Relaxed structures from a DFT study of the aqueous equilibrium [Ru(C2H5O7P2)(H2O)4] ⇌ [Ru(C2H5O7P2)(OH)(H2O)3]⁻ + H⁺; ligand, in any protonation state: 1-hydroxyethane-1,1-diphosphonate

They can include metastable forms and fragments. Learned potentials proposed many of the starting structures.

A dissolved species (2 C, 14 H, 12 O, 2 P and 1 Ru atoms, charge -1, quartet), relaxed in B3LYP-D4 in a continuum of water:
31
pbc="F F F"
Ru -1.028 -0.231 1.581
O 2.996 -0.554 -1.738
P 2.31 0.132 -0.586
O 2.91 1.623 -0.385
O 2.407 -0.476 0.794
C 0.524 0.374 -1.072
C 0.403 1.571 -2.032
O -0.269 0.651 0.056
P -0.096 -1.16 -1.943
O 0.179 -2.391 -1.107
O -1.529 -0.944 -2.348
O 0.812 -1.21 -3.273
H -0.624 1.639 -2.418
H 0.633 2.497 -1.486
H 1.092 1.484 -2.884
O -1.785 -1.071 3.146
O 0.256 -1.89 1.396
O -2.329 1.466 1.822
O -2.873 -1.045 0.064
O 0.997 0.754 2.851
H 3.109 2.089 -1.214
H 1.759 -1.101 -3.002
H -2.701 -0.806 3.336
H 0.14 -2.248 0.455
H 1.171 -1.499 1.329
H -2.312 1.887 2.698
H -3.264 1.285 1.628
H -2.47 -1.023 -0.842
H -3.016 -1.986 0.248
H 1.645 0.464 2.166
H 0.951 1.717 2.76

A dissolved species (2 C, 14 H, 12 O, 2 P and 1 Ru atoms, charge -1, quartet), relaxed in B3LYP-D4 in a continuum of water:
31
pbc="F F F"
Ru 1.64 -0.593 -1.743
O -0.21 2.687 1.779
P -1.208 1.982 0.899
O -1.137 2.146 -0.593
O -2.666 2.475 1.402
C -1.127 0.172 1.344
C -1.833 -0.115 2.672
O -1.694 -0.646 0.306
P 0.662 -0.305 1.458
O 1.372 0.165 0.193
O 1.18 0.594 2.667
O 0.824 -1.756 1.787
H -1.477 0.554 3.467
H -1.658 -1.156 2.979
H -2.916 0.04 2.552
O 0.695 1.575 -2.426
O 3.499 -0.04 -1.577
O 2.034 -1.269 -3.532
O -0.384 -1.222 -1.902
O 1.92 -2.808 -0.502
H 1.396 2.242 -2.361
H -0.966 -0.957 -1.137
H 3.947 -0.112 -2.436
H 1.302 -3.442 -0.897
H 1.284 -1.758 -3.905
H -2.654 -0.507 0.263
H -3.383 2.28 0.775
H 0.845 1.527 2.532
H 1.519 -2.565 0.369
H -0.846 -0.996 -2.724
H 0.039 1.81 -1.71

A dissolved species (2 C, 12 H, 11 O, 2 P and 1 Ru atoms, charge -1, quartet), relaxed in B3LYP-D4 in a continuum of water:
28
pbc="F F F"
Ru 0.331 0.44 1.297
O 1.384 -1.1 0.648
P 1.606 -1.097 -0.937
O 1.804 -2.491 -1.455
O 2.693 -0.082 -1.25
C -0.023 -0.366 -1.473
C 0.095 0.345 -2.822
O -0.395 0.601 -0.477
P -1.375 -1.636 -1.527
O -1.3 -2.453 -2.779
O -1.45 -2.36 -0.202
O -2.708 -0.71 -1.683
H 0.451 -0.346 -3.599
H 0.811 1.175 -2.74
H -0.878 0.75 -3.135
O -0.753 2.149 1.91
O 1.173 0.291 3.254
O 2.359 1.779 0.66
O -1.423 -1.059 2.066
H -2.901 -0.185 -0.888
H -1.15 2.172 2.797
H -1.407 2.516 1.291
H 0.646 0.61 4.007
H 1.524 -0.58 3.507
H 2.064 2.612 0.26
H 2.597 1.189 -0.111
H -1.517 -1.591 1.217
H -2.257 -0.575 2.163

A dissolved species (2 C, 10 H, 10 O, 2 P and 1 Ru atoms, charge -1, quartet), relaxed in B3LYP-D4 in a continuum of water:
25
pbc="F F F"
Ru -1.984 1.057 -0.576
O -0.762 1.426 1.06
P 0.625 0.975 1.534
O 1.69 2.106 1.137
O 0.733 0.686 2.99
C 1.131 -0.488 0.503
C 2.556 -0.93 0.842
O 0.201 -1.561 0.73
P 0.993 0.005 -1.272
O -0.491 0.061 -1.636
O 1.803 1.245 -1.464
O 1.651 -1.165 -2.138
H 2.619 -1.186 1.91
H 2.822 -1.816 0.249
H 3.282 -0.133 0.633
O -3.151 0.907 -2.124
O -2.465 -1.044 0.462
O -3.335 2.159 0.288
H -1.534 -1.357 0.589
H -4.159 2.157 -0.228
H -2.723 0.379 -2.818
H -2.857 -1.65 -0.187
H 1.109 -1.968 -2.23
H 1.847 2.108 0.159
H 0.397 -1.972 1.588

A dissolved species (2 C, 10 H, 10 O, 2 P and 1 Ru atoms, charge -1, quartet), relaxed in B3LYP-D4 in a continuum of water:
25
pbc="F F F"
Ru 0.95 0.315 -1.621
O -1.003 0.534 -1.31
P -1.813 -0.248 -0.197
O -3.278 0.057 -0.332
O -1.437 -1.723 -0.188
C -1.193 0.487 1.407
C -1.689 1.925 1.556
O -1.745 -0.274 2.497
P 0.651 0.481 1.6
O 1.273 0.941 0.254
O 1.081 -1.045 1.812
O 1.076 1.271 2.784
H -1.394 2.333 2.533
H -2.785 1.953 1.477
H -1.266 2.565 0.768
O 3.053 0.271 -1.932
O 0.697 -0.175 -3.443
O 1.059 -1.957 -0.747
H -1.525 -1.212 2.37
H 1.204 -1.548 0.968
H 3.474 -0.604 -1.866
H 3.385 0.675 -2.752
H -0.237 -0.278 -3.696
H 0.063 -2.078 -0.629
H 1.399 -2.666 -1.315

A dissolved species (2 C, 12 H, 11 O, 2 P and 1 Ru atoms, charge -1, quartet), relaxed in B3LYP-D4 in a continuum of water:
28
pbc="F F F"
Ru 1.857 1.585 -0.17
O -1.78 -2.375 1.845
P -0.9 -1.232 1.125
O -0.379 -0.368 2.234
O 0.081 -1.883 0.171
C -2.086 -0.218 0.112
C -3.192 -1.074 -0.505
O -2.708 0.759 0.955
P -1.171 0.682 -1.232
O -0.147 1.591 -0.532
O -0.416 -0.47 -2.046
O -2.1 1.408 -2.143
H -2.77 -1.859 -1.148
H -3.784 -1.55 0.29
H -3.859 -0.447 -1.113
O 1.579 1.446 1.717
O 2.179 1.945 -2.057
O 2.457 -0.739 -0.315
O 3.959 1.831 0.175
H 3.108 1.856 -2.324
H 1.633 -1.231 -0.062
H 4.4 1.051 0.553
H 0.854 0.807 1.945
H -2.032 1.135 1.545
H -0.072 -1.157 -1.414
H -2.021 -3.122 1.27
H 4.202 2.579 0.746
H 3.106 -0.948 0.375

A dissolved species (2 C, 8 H, 9 O, 2 P and 1 Ru atoms, charge -1, quartet), relaxed in B3LYP-D4 in a continuum of water:
22
pbc="F F F"
Ru 0.546 -0.223 -2.496
O 0.4 1.393 -1.323
P 0.183 1.787 0.155
O 1.604 1.816 0.88
O -0.513 3.081 0.354
C -0.685 0.35 0.933
C -0.889 0.574 2.434
O -1.925 0.238 0.238
P 0.361 -1.141 0.612
O 0.292 -1.424 -0.896
O -0.407 -2.394 1.232
O 1.721 -0.919 1.191
H -1.47 1.494 2.597
H -1.446 -0.274 2.86
H 0.07 0.662 2.961
O 0.793 0.892 -4.025
O 0.688 -1.767 -3.632
H 0.631 -2.593 -3.122
H 0.903 0.432 -4.874
H -2.489 -0.406 0.697
H 1.966 0.905 1.027
H -0.334 -2.484 2.198

A dissolved species (2 C, 10 H, 10 O, 2 P and 1 Ru atoms, charge -1, quartet), relaxed in B3LYP-D4 in a continuum of water:
25
pbc="F F F"
Ru -0.158 -1.498 -1.434
O 1.343 -0.496 -0.691
P 1.57 0.911 0
O 1.579 2.001 -1.059
O 2.749 0.829 0.925
C 0.016 1.181 0.998
C 0.132 2.46 1.831
O -0.235 0.053 1.858
P -1.425 1.29 -0.154
O -1.478 -0.028 -0.946
O -0.991 2.468 -1.139
O -2.707 1.637 0.519
H 0.33 3.335 1.196
H 0.963 2.359 2.546
H -0.797 2.634 2.393
O -0.577 -2.413 0.741
O -1.558 -2.445 -2.325
O 1.187 -3.038 -1.979
H -2.425 -2.007 -2.282
H 0.152 -2.992 1.015
H 1.031 -3.904 -1.564
H 0.457 0.023 2.54
H 1.289 -3.206 -2.932
H 0.005 2.421 -1.308
H -0.453 -1.574 1.252

A dissolved species (2 C, 10 H, 10 O, 2 P and 1 Ru atoms, charge -1, quartet), relaxed in B3LYP-D4 in a continuum of water:
25
pbc="F F F"
Ru -0.226 -1.6 1.56
O 1.505 -0.627 0.324
P 1.27 -0.135 -1.091
O 2.478 0.227 -1.89
O 0.442 -1.335 -1.834
C 0.036 1.247 -1.109
C 0.755 2.6 -1.053
O -0.67 1.111 -2.359
P -1.216 1.144 0.268
O -1.429 -0.398 0.573
O -0.633 1.798 1.513
O -2.476 1.732 -0.304
H 1.417 2.664 -0.178
H 1.359 2.732 -1.961
H 0.023 3.419 -0.995
O -0.418 -3.032 0.037
O 0.824 -2.793 2.615
O -0.018 -0.128 3.028
H -0.233 0.758 2.539
H 1.098 -3.61 2.164
H -1.293 -3.444 -0.055
H -1.576 1.44 -2.211
H -0.159 -0.982 -2.518
H -0.655 -0.211 3.758
H -0.204 -2.578 -0.82

A dissolved species (2 C, 8 H, 9 O, 2 P and 1 Ru atoms, charge -1, quartet), relaxed in B3LYP-D4 in a continuum of water:
22
pbc="F F F"
Ru -1.025 -1.544 0.292
O -1.181 -0.018 1.666
P -0.87 1.396 1.09
O -2.048 2.29 0.93
O 0.217 2.106 2.014
C -0.028 0.928 -0.502
C 0.078 2.089 -1.481
O -0.856 -0.11 -1.023
P 1.622 0.165 -0.089
O 1.31 -1.259 0.342
O 2.477 0.14 -1.451
O 2.367 1.051 0.87
H 0.729 2.88 -1.079
H 0.498 1.74 -2.435
H -0.918 2.517 -1.667
O -1.057 -2.962 -1.026
O -1.398 -3.008 1.788
H 1.142 1.788 1.795
H 2.185 -0.533 -2.09
H -0.877 -2.639 -1.924
H -1.622 -3.904 1.481
H -0.743 -3.111 2.5

A dissolved species (2 C, 10 H, 10 O, 2 P and 1 Ru atoms, charge -1, quartet), relaxed in B3LYP-D4 in a continuum of water:
25
pbc="F F F"
Ru -0.268 -1.602 1.523
O 1.464 -0.588 0.326
P 1.245 -0.138 -1.106
O 2.458 0.248 -1.886
O 0.48 -1.386 -1.834
C -0.033 1.202 -1.178
C 0.642 2.578 -1.156
O -0.723 1.006 -2.43
P -1.294 1.104 0.191
O -1.492 -0.435 0.517
O -0.726 1.781 1.432
O -2.555 1.672 -0.396
H 1.294 2.689 -0.278
H 1.249 2.703 -2.063
H -0.117 3.375 -1.128
O -0.547 -3.046 0.002
O 0.819 -2.818 2.514
O -0.072 -0.114 2.961
H -0.311 0.764 2.463
H 1.203 -2.463 3.333
H -0.149 -2.67 -0.824
H -1.634 1.332 -2.307
H -0.109 -1.079 -2.55
H -0.682 -0.201 3.712
H -0.143 -3.915 0.162

A dissolved species (2 C, 14 H, 12 O, 2 P and 1 Ru atoms, charge -1, quartet), relaxed in B3LYP-D4 in a continuum of water:
31
pbc="F F F"
Ru -2.068 -1.132 -0.455
O 1.877 -1.377 0.239
P 2.143 -0.179 -0.634
O 3.733 -0.013 -0.857
O 1.542 -0.125 -2.01
C 1.619 1.355 0.264
C 2.592 1.738 1.378
O 1.57 2.438 -0.678
P -0.086 1.145 0.96
O -0.991 0.654 -0.165
O -0.523 2.653 1.316
O -0.12 0.369 2.239
H 2.706 0.916 2.097
H 3.576 1.974 0.948
H 2.226 2.625 1.917
O -3.074 -2.781 -0.733
O -0.816 -1.246 -2.573
O -0.505 -2.369 0.26
O -3.534 0.016 -1.022
O -2.492 -1.011 2.068
H -3.88 -2.651 -1.26
H -4.31 -0.487 -1.321
H 0.442 -2.01 0.248
H -1.254 -0.662 -3.212
H -1.661 -0.524 2.294
H 1.195 2.105 -1.511
H 0.063 -0.814 -2.382
H 4.273 -0.214 -0.074
H -3.205 -0.373 2.226
H -0.547 3.249 0.547
H -0.49 -3.265 -0.111

A dissolved species (2 C, 10 H, 10 O, 2 P and 1 Ru atoms, charge -1, quartet), relaxed in B3LYP-D4 in a continuum of water:
25
pbc="F F F"
Ru -0.356 2.064 0.853
O 1.214 0.784 0.86
P 1.155 -0.756 1.03
O 2.47 -1.403 1.306
O 0.098 -1.047 2.171
C 0.494 -1.524 -0.527
C -0.243 -2.827 -0.188
O 1.613 -1.789 -1.387
P -0.633 -0.402 -1.481
O -1.417 0.447 -0.505
O 0.372 0.648 -2.216
O -1.384 -1.19 -2.502
H 0.388 -3.469 0.446
H -1.185 -2.631 0.343
H -0.468 -3.366 -1.119
O -1.153 1.149 2.419
O 0.605 2.95 -0.841
O -1.691 3.436 0.79
H -2.404 3.322 1.44
H 0.214 3.777 -1.169
H -1.024 1.645 3.243
H 2.326 -2.161 -0.838
H -0.48 -0.221 2.386
H 0.906 0.269 -2.934
H 0.582 2.293 -1.578

A dissolved species (2 C, 14 H, 12 O, 2 P and 1 Ru atoms, charge -1, quartet), relaxed in B3LYP-D4 in a continuum of water:
31
pbc="F F F"
Ru -2.052 -1.176 -0.402
O 1.899 -1.386 0.28
P 2.15 -0.188 -0.595
O 3.755 -0.073 -0.71
O 1.542 -0.143 -1.972
C 1.613 1.349 0.289
C 2.585 1.756 1.395
O 1.55 2.421 -0.666
P -0.087 1.127 0.993
O -0.993 0.623 -0.125
O -0.537 2.632 1.347
O -0.105 0.357 2.275
H 2.718 0.938 2.116
H 3.562 2.004 0.958
H 2.207 2.638 1.932
O -3.043 -2.837 -0.662
O -0.812 -1.282 -2.529
O -0.473 -2.395 0.309
O -3.532 -0.047 -0.973
O -2.46 -1.053 2.125
H -3.846 -2.722 -1.196
H -4.307 -0.561 -1.255
H 0.47 -2.028 0.292
H -1.258 -0.702 -3.165
H -1.632 -0.556 2.343
H 1.173 2.074 -1.493
H 0.065 -0.843 -2.342
H 4.061 0.563 -1.379
H -3.179 -0.424 2.292
H -0.582 3.225 0.577
H -0.453 -3.292 -0.058

A dissolved species (2 C, 14 H, 12 O, 2 P and 1 Ru atoms, charge -1, quartet), relaxed in B3LYP-D4 in a continuum of water:
31
pbc="F F F"
Ru -2.044 -1.2 -0.487
O 1.901 -1.415 0.24
P 2.164 -0.21 -0.622
O 3.771 -0.099 -0.72
O 1.569 -0.147 -2.002
C 1.622 1.319 0.274
C 2.593 1.728 1.379
O 1.541 2.395 -0.674
P -0.072 1.077 0.983
O -0.964 0.546 -0.135
O -0.549 2.577 1.317
O -0.09 0.317 2.271
H 2.736 0.909 2.096
H 3.567 1.987 0.94
H 2.21 2.605 1.922
O -3.054 -2.831 -0.777
O -0.821 -1.188 -2.658
O -0.464 -2.443 0.184
O -3.487 -0.083 -1.193
O -2.444 -1.103 2.059
H -3.891 -2.678 -1.245
H -4.36 -0.413 -0.924
H -0.632 -2.925 1.008
H -1.252 -0.541 -3.237
H -1.622 -0.611 2.302
H 1.184 2.041 -1.508
H 0.062 -0.788 -2.43
H 4.083 0.538 -1.385
H -3.167 -0.481 2.237
H -0.56 3.171 0.546
H 0.468 -2.053 0.236

A dissolved species (2 C, 14 H, 12 O, 2 P and 1 Ru atoms, charge -1, quartet), relaxed in B3LYP-D4 in a continuum of water:
31
pbc="F F F"
Ru 1.684 -0.57 -1.712
O -0.111 2.633 1.934
P -1.113 2.01 0.997
O -1 2.242 -0.483
O -2.563 2.532 1.491
C -1.112 0.179 1.355
C -1.854 -0.142 2.656
O -1.69 -0.565 0.269
P 0.654 -0.376 1.477
O 1.408 0.119 0.246
O 1.186 0.447 2.734
O 0.75 -1.846 1.743
H -2.927 0.062 2.525
H -1.486 0.471 3.489
H -1.726 -1.204 2.914
O 0.938 1.714 -2.225
O 3.575 -0.175 -1.47
O 2.07 -1.151 -3.536
O -0.364 -1.095 -1.94
O 1.814 -2.857 -0.577
H 0.511 1.735 -3.095
H -0.944 -0.841 -1.169
H 4.041 -0.226 -2.321
H 1.415 -2.627 0.299
H 1.296 -1.562 -3.954
H -2.638 -0.365 0.2
H -3.275 2.38 0.847
H 0.89 1.397 2.638
H 1.162 -3.43 -1.009
H -0.803 -0.801 -2.753
H 0.213 1.913 -1.568
